Relaxed crystal structures

Mn13Ge2 (C2/m), relaxed in r2SCAN:
{"group": "C2/m", "cell": {"a": 12.633, "b": 4.176, "c": 8.642, "beta": 104.44}, "sites": [["Mn", "2a", 0, 0, 0], ["Mn", "4i", 0.3328, 0, -0.0026], ["Mn", "4i", 0.2008, 0, 0.2057], ["Mn", "4i", 0.5322, 0, 0.1941], ["Mn", "4i", 0.0652, 0, 0.3963], ["Mn", "4i", 0.4006, 0, 0.4019], ["Mn", "4i", 0.7328, 0, 0.4038], ["Ge", "4i", 0.8651, 0, 0.1989]]}
